Relaxed crystal structures

Mg6WN8Se (Pm), relaxed in r2SCAN:
{"group": "Pm", "cell": {"a": 5.239, "b": 6.656, "c": 5.742, "beta": 90.17}, "sites": [["Mg", "1a", 0, 0, 0.1623], ["Mg", "1b", 0.5036, 0.5, 0.8474], ["Mg", "2c", 0.5043, 0.2531, 0.3317], ["Mg", "2c", 0.9984, 0.2582, 0.6742], ["W", "1a", 0.4913, 0, 0.8303], ["Se", "1b", 0.994, 0.5, 0.175], ["N", "1a", 0.5979, 0, 0.141], ["N", "1a", 0.1371, 0, 0.8231], ["N", "2c", 0.6012, 0.2332, 0.6793], ["N", "1b", 0.1033, 0.5, 0.8842], ["N", "1b", 0.6602, 0.5, 0.1762], ["N", "2c", 0.1033, 0.2814, 0.3226]]}

MgW3O9 (P-3m1), relaxed in r2SCAN:
{"group": "P-3m1", "cell": {"a": 5.429, "c": 6.591}, "sites": [["Mg", "1a", 0, 0, 0], ["W", "1b", 0, 0, 0.5], ["W", "2d", "1/3", "2/3", 0.1714], ["O", "3e", 0.5, 0, 0], ["O", "6i", 0.1623, 0.8377, 0.3242]]}
